Relaxed structures: P42/mnm Ti2N(110) on C2/m NbSb2(20-1)

4 cells of Ti2N(110) on 3 of NbSb2(20-1), with [1-11] along [112]; the film is strained by −0.9% and −4.1% in the plane and +1.5% along its normal. The learned potential PET-MAD placed the film on the substrate, for up to three pairs of terminations. DFT then relaxed up to 6 Å on each side of the interface, with the rest of the substrate held and the rest of the film rigid, and the same atoms of each slab alone.

The interface (32 N, 18 Nb, 36 Sb and 64 Ti atoms), relaxed in r2SCAN+rVV10:
150
Lattice="1.8289 7.3045 0 -10.9735 0 0 0 0 40.96" pbc="T T F"
Sb -7.321 6.521 6.721
Sb -3.663 6.521 6.721
Sb -0.005 6.521 6.721
Sb -7.32 2.414 6.972
Sb -3.662 2.414 6.972
Sb -0.005 2.414 6.972
Nb -9.152 4.524 7.792
Nb -5.494 4.524 7.792
Nb -1.836 4.524 7.792
Nb -7.32 0.125 8.889
Nb -3.662 0.125 8.889
Nb -0.005 0.125 8.889
Sb -9.151 2.211 9.436
Sb -5.493 2.211 9.436
Sb -1.835 2.211 9.436
Sb -7.32 5.359 9.821
Sb -3.662 5.359 9.821
Sb -0.004 5.359 9.821
Sb -9.145 7.257 11.797
Sb -5.487 7.257 11.797
Sb -1.829 7.257 11.797
Sb -9.145 3.098 12.117
Sb -5.487 3.098 12.117
Sb -1.829 3.098 12.117
Nb -7.316 5.181 12.752
Nb -3.658 5.181 12.752
Nb 0 5.181 12.752
Nb -9.145 0.809 13.905
Nb -5.487 0.809 13.905
Nb -1.829 0.809 13.905
Sb -7.316 2.892 14.54
Sb -3.658 2.892 14.54
Sb 0 2.892 14.54
Sb -9.145 6.038 14.86
Sb -5.487 6.038 14.86
Sb -1.829 6.038 14.86
Sb -5.533 0.632 16.81
Sb -1.766 0.596 16.816
Sb -9.142 0.627 16.941
Sb -7.342 3.736 17.245
Sb -3.569 3.748 17.191
Sb -0.06 3.709 17.342
Nb -1.887 5.884 17.683
Nb -5.461 5.859 17.827
Nb -9.077 5.844 17.853
Nb -3.603 1.443 18.818
Nb -7.278 1.473 19.042
Nb -0.067 1.371 19.109
Sb -5.407 3.581 19.533
Sb -0.143 6.457 19.664
Sb -3.533 6.729 19.815
Sb -9.241 3.464 19.984
Sb -7.129 6.743 20.159
Sb -2.125 3.163 20.425
Ti -4.669 1.999 21.589
Ti -7.016 4.046 21.63
Ti -9.287 5.946 21.628
Ti -2.168 0.705 21.74
Ti -8.793 1.59 22.145
Ti -2.263 5.424 22.108
Ti -0.087 3.38 22.234
Ti -4.708 7.089 22.235
N -7.713 0.642 23.606
N -9.965 2.441 23.614
N -4.496 2.457 23.637
Ti -2.504 2.668 23.614
N -1.275 4.301 23.574
Ti -4.794 4.454 23.581
N -3.576 6.096 23.558
Ti -7.072 6.285 23.587
Ti -0.2 0.812 23.691
N -6.778 4.271 23.662
N -9.06 6.102 23.674
Ti -4.194 0.444 23.78
N -2.197 0.65 23.757
Ti -6.486 2.259 23.759
Ti -8.768 4.09 23.781
Ti -0.08 5.932 23.779
Ti -8.853 1.509 25.083
Ti -0.162 3.369 25.093
Ti -2.458 5.167 25.062
Ti -4.743 6.989 25.078
Ti -4.452 2.516 25.733
Ti -6.74 4.331 25.734
Ti -9.02 6.155 25.743
Ti -2.167 0.685 25.77
Ti 0.171 1.373 27.176
N -8.814 1.57 27.176
N -3.328 1.571 27.174
Ti -6.825 1.768 27.177
Ti -2.115 3.199 27.176
N -5.614 3.397 27.174
N -0.126 3.396 27.176
Ti -9.112 3.594 27.177
Ti -4.401 5.026 27.176
N -7.9 5.223 27.174
N -2.412 5.222 27.176
Ti -0.424 5.42 27.177
Ti -6.688 6.852 27.176
N -4.699 7.048 27.176
N 0.787 7.049 27.174
Ti -2.71 7.246 27.177
Ti -2.183 0.658 28.627
Ti -4.469 2.484 28.627
Ti -6.755 4.31 28.627
Ti -9.041 6.136 28.627
Ti -8.814 1.569 29.267
Ti -0.127 3.396 29.267
Ti -2.413 5.222 29.267
Ti -4.699 7.048 29.267
Ti -4.176 0.456 30.681
N -7.673 0.654 30.695
N -2.185 0.654 30.701
Ti -0.194 0.853 30.682
Ti -6.462 2.282 30.681
N -9.959 2.48 30.695
N -4.471 2.481 30.701
Ti -2.48 2.679 30.682
Ti -8.748 4.109 30.681
N -6.757 4.307 30.701
N -1.272 4.306 30.695
Ti -4.766 4.505 30.682
Ti -0.061 5.935 30.681
N -9.043 6.133 30.701
N -3.558 6.133 30.695
Ti -7.052 6.331 30.682
Ti -8.814 1.568 32.152
Ti -0.127 3.394 32.152
Ti -2.413 5.22 32.152
Ti -4.699 7.046 32.152
Ti -2.183 0.657 32.784
Ti -4.469 2.483 32.784
Ti -6.755 4.309 32.784
Ti -9.042 6.135 32.784
Ti 0.161 1.365 34.11
N -3.329 1.567 34.114
Ti -6.817 1.772 34.111
Ti -2.125 3.191 34.11
N -5.615 3.393 34.114
Ti -9.103 3.599 34.111
Ti -4.411 5.017 34.11
N -7.901 5.22 34.114
Ti -0.415 5.425 34.111
Ti -6.697 6.843 34.11
N 0.787 7.046 34.114
Ti -2.701 7.251 34.111
N -8.815 1.569 34.343
N -0.127 3.395 34.343
N -2.413 5.221 34.343
N -4.7 7.048 34.343

The strained slab of P42/mnm Ti2N(110) alone (32 N and 64 Ti atoms), relaxed in r2SCAN+rVV10:
96
Lattice="1.8289 7.3045 0 -10.9735 0 0 0 0 25.92" pbc="T T F"
Ti -2.156 0.676 6.66
Ti -4.442 2.502 6.66
Ti -6.728 4.328 6.66
Ti -9.014 6.155 6.66
Ti -8.774 1.605 7.157
Ti -0.087 3.431 7.157
Ti -2.373 5.257 7.157
Ti -4.659 7.083 7.157
N -7.635 0.687 8.513
N -9.921 2.513 8.513
N -1.233 4.339 8.512
N -3.52 6.165 8.512
Ti -4.142 0.492 8.594
Ti -0.153 0.881 8.585
Ti -6.429 2.318 8.594
Ti -2.439 2.707 8.585
Ti -8.715 4.144 8.594
Ti -4.726 4.533 8.585
Ti -0.027 5.97 8.594
Ti -7.012 6.359 8.585
N -2.147 0.687 8.659
N -4.433 2.513 8.659
N -6.72 4.34 8.659
N -9.006 6.166 8.659
Ti -8.778 1.599 10.015
Ti -0.091 3.425 10.015
Ti -2.377 5.251 10.015
Ti -4.663 7.077 10.015
Ti -2.147 0.689 10.685
Ti -4.433 2.515 10.685
Ti -6.719 4.341 10.685
Ti -9.005 6.167 10.685
Ti 0.208 1.404 12.116
N -8.776 1.6 12.116
N -3.291 1.601 12.114
Ti -6.788 1.798 12.117
Ti -2.078 3.23 12.116
N -5.577 3.427 12.114
N -0.089 3.426 12.116
Ti -9.074 3.624 12.117
Ti -4.364 5.056 12.116
N -7.863 5.253 12.114
N -2.375 5.252 12.116
Ti -0.387 5.45 12.117
Ti -6.65 6.882 12.116
N -4.661 7.079 12.116
N 0.824 7.079 12.114
Ti -2.673 7.277 12.117
Ti -2.146 0.688 13.567
Ti -4.432 2.514 13.567
Ti -6.718 4.341 13.567
Ti -9.004 6.167 13.567
Ti -8.777 1.6 14.207
Ti -0.09 3.426 14.207
Ti -2.376 5.252 14.207
Ti -4.662 7.078 14.207
Ti -4.139 0.487 15.621
N -7.636 0.685 15.635
N -2.147 0.685 15.641
Ti -0.156 0.883 15.622
Ti -6.425 2.313 15.621
N -9.922 2.511 15.635
N -4.433 2.511 15.641
Ti -2.442 2.709 15.622
Ti -8.711 4.139 15.621
N -6.72 4.337 15.641
N -1.234 4.337 15.635
Ti -4.729 4.535 15.622
Ti -0.024 5.965 15.621
N -9.006 6.163 15.641
N -3.521 6.163 15.635
Ti -7.015 6.362 15.622
Ti -8.777 1.598 17.092
Ti -0.09 3.424 17.092
Ti -2.376 5.25 17.092
Ti -4.662 7.077 17.092
Ti -2.146 0.687 17.724
Ti -4.432 2.513 17.724
Ti -6.718 4.339 17.724
Ti -9.004 6.165 17.724
Ti 0.199 1.395 19.05
N -3.291 1.598 19.054
Ti -6.779 1.803 19.052
Ti -2.087 3.221 19.05
N -5.577 3.424 19.054
Ti -9.065 3.629 19.052
Ti -4.373 5.047 19.05
N -7.864 5.25 19.054
Ti -0.378 5.455 19.052
Ti -6.66 6.873 19.05
N 0.824 7.076 19.054
Ti -2.664 7.281 19.052
N -8.777 1.6 19.283
N -0.09 3.426 19.283
N -2.376 5.252 19.283
N -4.662 7.078 19.283

The interface (32 N, 18 Nb, 36 Sb and 64 Ti atoms), relaxed in r2SCAN+rVV10:
150
Lattice="1.8289 7.3045 0 -10.9735 0 0 0 0 43.2" pbc="T T F"
Sb -7.321 6.521 7.514
Sb -3.663 6.521 7.514
Sb -0.005 6.521 7.514
Sb -7.32 2.414 7.764
Sb -3.662 2.414 7.764
Sb -0.005 2.414 7.764
Nb -9.152 4.524 8.584
Nb -5.494 4.524 8.584
Nb -1.836 4.524 8.584
Nb -7.32 0.125 9.681
Nb -3.662 0.125 9.681
Nb -0.005 0.125 9.681
Sb -9.151 2.211 10.229
Sb -5.493 2.211 10.229
Sb -1.835 2.211 10.229
Sb -7.32 5.359 10.614
Sb -3.662 5.359 10.614
Sb -0.004 5.359 10.614
Sb -9.145 7.257 12.589
Sb -5.487 7.257 12.589
Sb -1.829 7.257 12.589
Sb -9.145 3.098 12.91
Sb -5.487 3.098 12.91
Sb -1.829 3.098 12.91
Nb -7.316 5.181 13.544
Nb -3.658 5.181 13.544
Nb 0 5.181 13.544
Nb -9.145 0.809 14.698
Nb -5.487 0.809 14.698
Nb -1.829 0.809 14.698
Sb -7.316 2.892 15.332
Sb -3.658 2.892 15.332
Sb 0 2.892 15.332
Sb -9.145 6.038 15.653
Sb -5.487 6.038 15.653
Sb -1.829 6.038 15.653
Sb -9.208 0.649 17.631
Sb -5.442 0.578 17.597
Sb -1.812 0.636 17.713
Sb -7.238 3.746 17.993
Sb 0.003 3.744 18.042
Sb -3.709 3.71 18.125
Nb -5.598 5.878 18.48
Nb -1.747 5.816 18.642
Nb -9.112 5.885 18.649
Nb -7.264 1.404 19.609
Nb -3.754 1.309 19.841
Nb 0.064 1.514 19.827
Sb -9.017 3.654 20.324
Sb -3.806 6.347 20.394
Sb -1.978 3.344 20.855
Sb 0.118 6.79 20.864
Sb -7.168 6.896 20.924
Sb -5.621 2.953 21.245
Ti -8.445 2.145 22.395
Ti 0.228 4.066 22.422
Ti -2.056 5.86 22.397
Ti -6.225 0.467 22.476
Ti 0.1 1.447 23.742
Ti -3.823 1.202 23.767
N -1.861 1.322 23.789
N -9.641 3.1 23.788
N -0.928 4.97 23.822
Ti -4.458 5.143 23.825
N -8.727 6.763 23.817
N -3.202 6.817 23.788
N -7.363 1.3 23.872
N -4.126 3.172 23.883
Ti -2.162 3.327 23.871
Ti -8.409 4.783 23.882
N -6.434 4.958 23.858
Ti 0.283 6.625 23.873
Ti -6.755 6.928 23.874
Ti -6.124 2.99 23.978
Ti -6.186 0.391 25.274
Ti -8.529 2.208 25.268
Ti 0.199 4.032 25.26
Ti -2.08 5.906 25.252
Ti -1.84 1.329 25.928
Ti -8.704 6.815 25.944
Ti -4.122 3.167 25.968
Ti -6.414 4.997 25.968
Ti -6.486 2.43 27.35
Ti -8.773 4.252 27.35
Ti -8.188 0.224 27.378
N -6.192 0.419 27.364
N -0.705 0.419 27.371
Ti -4.196 0.602 27.361
Ti 0.499 2.053 27.383
N -8.477 2.239 27.363
N -2.986 2.232 27.376
Ti -1.786 3.879 27.363
N -5.274 4.071 27.386
N 0.208 4.068 27.358
Ti -4.065 5.706 27.372
N -7.571 5.894 27.382
N -2.071 5.895 27.355
Ti -0.08 6.081 27.352
Ti -1.847 1.329 28.819
Ti -4.133 3.155 28.819
Ti -6.42 4.981 28.819
Ti -8.706 6.807 28.819
Ti -6.193 0.414 29.459
Ti -8.479 2.24 29.459
Ti 0.208 4.066 29.459
Ti -2.078 5.893 29.459
Ti -3.837 1.132 30.885
N -7.337 1.325 30.887
N -1.849 1.326 30.897
Ti 0.139 1.519 30.887
Ti -6.123 2.958 30.885
N -9.623 3.151 30.887
N -4.135 3.152 30.897
Ti -2.147 3.345 30.887
Ti -8.41 4.784 30.885
N -6.421 4.978 30.897
N -0.936 4.977 30.887
Ti -4.433 5.171 30.887
Ti 0.278 6.61 30.885
N -8.707 6.804 30.897
N -3.222 6.803 30.887
Ti -6.719 6.997 30.887
Ti -6.191 0.413 32.327
Ti -8.477 2.239 32.327
Ti 0.21 4.066 32.327
Ti -2.076 5.892 32.327
Ti -1.851 1.325 32.985
Ti -4.137 3.151 32.985
Ti -6.423 4.977 32.985
Ti -8.709 6.803 32.985
Ti -8.17 0.232 34.379
N -0.708 0.411 34.432
Ti -4.219 0.587 34.375
Ti -10.456 2.059 34.379
N -2.995 2.237 34.432
Ti -6.505 2.413 34.375
Ti -1.769 3.885 34.379
N -5.281 4.063 34.432
Ti -8.791 4.239 34.375
Ti -4.055 5.711 34.379
N -7.567 5.889 34.432
Ti -0.104 6.065 34.375
N -6.196 0.407 34.475
N -8.482 2.233 34.475
N 0.206 4.06 34.475
N -2.08 5.886 34.475
Ti -1.856 1.317 35.78
Ti -4.142 3.143 35.78
Ti -6.428 4.969 35.78
Ti -8.714 6.795 35.78

The strained slab of P42/mnm Ti2N(110) alone (32 N and 64 Ti atoms), relaxed in r2SCAN+rVV10:
96
Lattice="1.8289 7.3045 0 -10.9735 0 0 0 0 26.88" pbc="T T F"
Ti -6.171 0.43 6.832
Ti -8.457 2.257 6.832
Ti 0.23 4.082 6.832
Ti -2.056 5.909 6.832
Ti -3.804 1.183 8.131
N -1.825 1.346 8.066
Ti 0.153 1.508 8.14
Ti -6.09 3.009 8.131
N -4.112 3.172 8.065
Ti -2.134 3.334 8.14
Ti -8.376 4.835 8.131
N -6.398 4.998 8.066
Ti -4.42 5.16 8.139
Ti 0.311 6.661 8.131
N -8.684 6.824 8.066
Ti -6.706 6.986 8.14
N -7.312 1.346 8.177
N -9.598 3.172 8.177
N -0.911 4.998 8.177
N -3.197 6.824 8.177
Ti -6.168 0.434 9.592
Ti -8.454 2.26 9.592
Ti 0.233 4.086 9.592
Ti -2.053 5.912 9.592
Ti -1.829 1.341 10.236
Ti -4.115 3.167 10.236
Ti -6.401 4.993 10.236
Ti -8.687 6.819 10.236
Ti -8.168 0.239 11.677
N -6.171 0.43 11.675
N -0.684 0.43 11.669
Ti -4.174 0.621 11.683
Ti -10.454 2.066 11.677
N -8.457 2.256 11.675
N -2.97 2.256 11.669
Ti -6.46 2.447 11.683
Ti -1.767 3.892 11.677
N -5.256 4.082 11.669
N 0.23 4.082 11.675
Ti -8.746 4.274 11.683
Ti -4.053 5.718 11.677
N -7.543 5.909 11.669
N -2.056 5.909 11.675
Ti -0.059 6.1 11.683
Ti -1.827 1.344 13.121
Ti -4.113 3.17 13.121
Ti -6.399 4.996 13.121
Ti -8.685 6.822 13.121
Ti -6.172 0.429 13.762
Ti -8.458 2.256 13.762
Ti 0.229 4.082 13.762
Ti -2.057 5.908 13.762
Ti -3.817 1.147 15.188
N -7.317 1.34 15.189
N -1.828 1.341 15.199
Ti 0.16 1.534 15.19
Ti -6.103 2.973 15.188
N -9.603 3.166 15.189
N -4.114 3.167 15.199
Ti -2.126 3.36 15.19
Ti -8.389 4.799 15.188
N -6.4 4.993 15.199
N -0.915 4.992 15.189
Ti -4.412 5.186 15.19
Ti 0.299 6.626 15.188
N -8.687 6.819 15.199
N -3.202 6.818 15.189
Ti -6.698 7.012 15.19
Ti -6.171 0.428 16.629
Ti -8.457 2.255 16.629
Ti 0.231 4.081 16.629
Ti -2.055 5.907 16.629
Ti -1.83 1.34 17.288
Ti -4.116 3.166 17.288
Ti -6.402 4.992 17.288
Ti -8.688 6.818 17.288
Ti -8.149 0.248 18.682
N -0.688 0.426 18.735
Ti -4.198 0.602 18.678
Ti -10.435 2.074 18.682
N -2.974 2.252 18.735
Ti -6.484 2.428 18.678
Ti -1.748 3.9 18.682
N -5.26 4.078 18.735
Ti -8.77 4.254 18.678
Ti -4.034 5.726 18.682
N -7.546 5.904 18.735
Ti -0.083 6.08 18.678
N -6.175 0.423 18.778
N -8.461 2.249 18.778
N 0.226 4.075 18.778
N -2.06 5.901 18.778
Ti -1.835 1.332 20.082
Ti -4.122 3.158 20.082
Ti -6.408 4.984 20.082
Ti -8.694 6.811 20.082
